Relaxed point defects in Hf3ReSi3 (Cmcm)

Each is one defect in a periodic cell, named by the atoms that it adds and removes. Nearby atoms may have rearranged, and its site needn't be the most stable one. Unless it was free, the lattice is the bulk crystal's, which may come from another functional.

One Hf vacancy (Hf29Re10Si30), relaxed in r2SCAN:
69
Lattice="0 -9.6424 0 -9.7325 4.8212 0 0 0 -12.4207" pbc="T T T"
Re -5.849 -4.793 -12.409
Re -1.935 -4.842 -12.399
Re -7.797 -0.021 -12.399
Re -3.884 0.028 -12.409
Si -3.883 -4.036 -11.204
Si 0 -4.04 -11.156
Hf -1.932 -1.971 -11.17
Si -5.849 0.785 -11.204
Hf -7.8 2.85 -11.17
Hf -3.897 -6.791 -11.146
Hf 0 -6.82 -11.146
Si -7.843 -4.087 -11.145
Hf -5.836 -1.97 -11.146
Si -1.89 0.734 -11.145
Si -1.956 -7.43 -9.316
Hf -5.799 -4.744 -9.316
Hf -1.958 -4.75 -9.316
Si -7.776 -2.609 -9.316
Si -3.872 -2.595 -9.316
Si 0 -2.488 -9.316
Hf -7.774 0.072 -9.316
Hf -3.933 0.077 -9.316
Si -5.86 2.226 -9.316
Hf -3.897 -6.791 -7.485
Hf 0 -6.82 -7.485
Si -7.843 -4.087 -7.486
Si 0 -4.04 -7.475
Hf -5.836 -1.97 -7.485
Hf -1.932 -1.971 -7.461
Si -1.89 0.734 -7.486
Hf -7.8 2.85 -7.461
Si -3.883 -4.036 -7.427
Si -5.849 0.785 -7.427
Re -5.849 -4.793 -6.222
Re -1.935 -4.842 -6.232
Re -7.797 -0.021 -6.232
Re -3.884 0.028 -6.222
Re 0 -9.598 -6.144
Hf -1.964 -7.694 -4.954
Si -7.774 -5.616 -4.988
Si -3.898 -5.598 -5.008
Si 0 -5.62 -4.992
Hf -7.768 -2.873 -4.954
Si -5.835 -0.777 -5.008
Si -1.958 -0.795 -4.988
Hf -3.896 -2.856 -4.949
Hf 0 -2.877 -4.948
Hf -5.836 1.965 -4.949
Si -3.896 -7.026 -3.105
Si 0 -7.05 -3.105
Hf -5.834 -4.891 -3.105
Hf -1.954 -4.901 -3.105
Si -5.836 -2.205 -3.105
Si -1.952 -2.226 -3.105
Hf -7.779 -0.08 -3.105
Hf -3.899 -0.07 -3.105
Hf 0 -0.085 -3.105
Si -7.78 2.595 -3.105
Hf -1.964 -7.694 -1.256
Hf -7.768 -2.873 -1.256
Hf -3.896 -2.856 -1.261
Hf 0 -2.877 -1.262
Hf -5.836 1.965 -1.261
Si -7.774 -5.616 -1.222
Si -3.898 -5.598 -1.203
Si 0 -5.62 -1.218
Si -5.835 -0.777 -1.203
Si -1.958 -0.795 -1.222
Re 0 -9.598 -0.067

One Re vacancy (Hf30Re9Si30), relaxed in r2SCAN:
69
Lattice="0 -9.6424 0 -9.7325 4.8212 0 0 0 -12.4207" pbc="T T T"
Si -7.963 -4.068 -11.257
Si -1.769 0.754 -11.257
Hf -3.882 -6.81 -11.158
Si -3.935 -4.064 -11.227
Si 0 -4.012 -11.236
Hf -5.851 -1.988 -11.158
Si -5.797 0.757 -11.227
Hf 0 -6.768 -11.138
Hf -1.989 -2.011 -11.145
Hf -7.744 2.81 -11.145
Hf 0 -9.57 -9.294
Si -1.95 -7.45 -9.322
Hf -5.872 -4.753 -9.338
Hf -1.944 -4.761 -9.337
Si -7.783 -2.629 -9.322
Si -3.91 -2.619 -9.322
Si 0 -2.595 -9.339
Hf -7.788 0.061 -9.337
Hf -3.86 0.068 -9.338
Si -5.822 2.202 -9.322
Hf -3.898 -6.784 -7.465
Hf 0 -6.79 -7.478
Hf -5.835 -1.963 -7.465
Hf -1.952 -1.977 -7.47
Hf -7.781 2.844 -7.47
Si -3.898 -4.054 -7.439
Si -7.788 -4.049 -7.433
Si 0 -4.044 -7.437
Si -5.835 0.768 -7.439
Si -1.945 0.772 -7.433
Re -5.842 -4.821 -6.21
Re -1.949 -4.821 -6.21
Re -7.784 0 -6.21
Re -3.89 0 -6.21
Re 0 0 -6.21
Hf -1.952 -7.666 -4.95
Si -7.788 -5.593 -4.988
Si -3.898 -5.589 -4.981
Si 0 -5.598 -4.983
Hf -3.898 -2.858 -4.955
Hf -7.781 -2.844 -4.95
Si -5.835 -0.768 -4.981
Si -1.945 -0.772 -4.988
Hf -5.835 1.963 -4.955
Hf 0 -2.853 -4.942
Si -3.91 -7.024 -3.098
Si 0 -7.047 -3.081
Hf -5.872 -4.89 -3.083
Hf -1.944 -4.882 -3.084
Si -5.822 -2.202 -3.098
Si -1.95 -2.193 -3.098
Hf -7.788 -0.061 -3.084
Hf -3.86 -0.068 -3.083
Hf 0 -0.072 -3.126
Si -7.783 2.629 -3.098
Hf -1.989 -7.631 -1.276
Hf 0 -2.875 -1.283
Hf -7.744 -2.81 -1.276
Hf -3.882 -2.833 -1.263
Hf -5.851 1.988 -1.263
Si -7.963 -5.575 -1.164
Si -3.935 -5.579 -1.194
Si 0 -5.631 -1.185
Si -5.797 -0.757 -1.194
Si -1.769 -0.754 -1.164
Re -5.926 -4.821 0
Re -1.964 -4.821 0
Re -7.768 0 0
Re -3.807 0 0

One Si vacancy (Hf30Re10Si29), relaxed in r2SCAN:
69
Lattice="0 -9.6424 0 -9.7325 4.8212 0 0 0 -12.4207" pbc="T T T"
Re -5.817 -4.826 -12.41
Re 0 -0.061 -12.398
Re -3.915 -0.004 -12.41
Re -1.778 -4.765 -12.323
Re -7.955 0.056 -12.323
Hf -3.89 -6.81 -11.151
Hf 0 -6.773 -11.175
Si -7.791 -4.053 -11.21
Si -3.847 -4.061 -11.237
Hf -5.842 -1.989 -11.151
Si -5.886 0.76 -11.237
Si -1.942 0.768 -11.21
Hf -1.945 -1.983 -11.147
Hf -7.788 2.839 -11.147
Hf -1.908 -4.751 -9.361
Si 0 -2.668 -9.379
Hf -7.824 0.071 -9.361
Hf 0 -9.602 -9.313
Si -1.939 -7.441 -9.32
Hf -5.84 -4.754 -9.326
Si -7.794 -2.62 -9.32
Si -3.893 -2.614 -9.319
Hf -3.892 0.067 -9.326
Si -5.839 2.207 -9.319
Hf -3.881 -6.784 -7.478
Hf 0 -6.785 -7.485
Si 0 -4.04 -7.48
Hf -5.852 -1.963 -7.478
Hf -1.919 -1.962 -7.485
Hf -7.814 2.859 -7.485
Si -7.788 -4.052 -7.432
Si -3.895 -4.04 -7.433
Si -5.838 0.781 -7.433
Si -1.945 0.769 -7.432
Re 0 -9.631 -6.195
Re -5.835 -4.825 -6.217
Re -1.936 -4.805 -6.246
Re -7.797 0.016 -6.246
Re -3.898 -0.004 -6.217
Hf -1.964 -7.68 -4.95
Si -7.777 -5.597 -4.986
Si -3.877 -5.584 -4.992
Si 0 -5.603 -5.006
Hf -7.768 -2.859 -4.95
Si -5.855 -0.763 -4.992
Si -1.956 -0.776 -4.986
Hf 0 -2.86 -4.945
Hf -3.901 -2.843 -4.944
Hf -5.832 1.978 -4.944
Si -3.871 -6.998 -3.085
Si 0 -7.05 -3.129
Hf -5.812 -4.869 -3.083
Hf -1.933 -4.886 -3.118
Si -5.861 -2.177 -3.085
Si -1.951 -2.21 -3.093
Hf -7.8 -0.065 -3.118
Hf 0 -0.081 -3.099
Hf -3.921 -0.048 -3.083
Si -7.781 2.611 -3.093
Hf -1.931 -7.691 -1.269
Si 0 -5.641 -1.257
Hf -7.802 -2.87 -1.269
Hf -3.918 -2.812 -1.259
Hf -5.814 2.009 -1.259
Si -7.771 -5.596 -1.21
Hf 0 -2.883 -1.233
Si -1.962 -0.775 -1.21
Si -3.788 -5.544 -1.149
Si -5.944 -0.722 -1.149
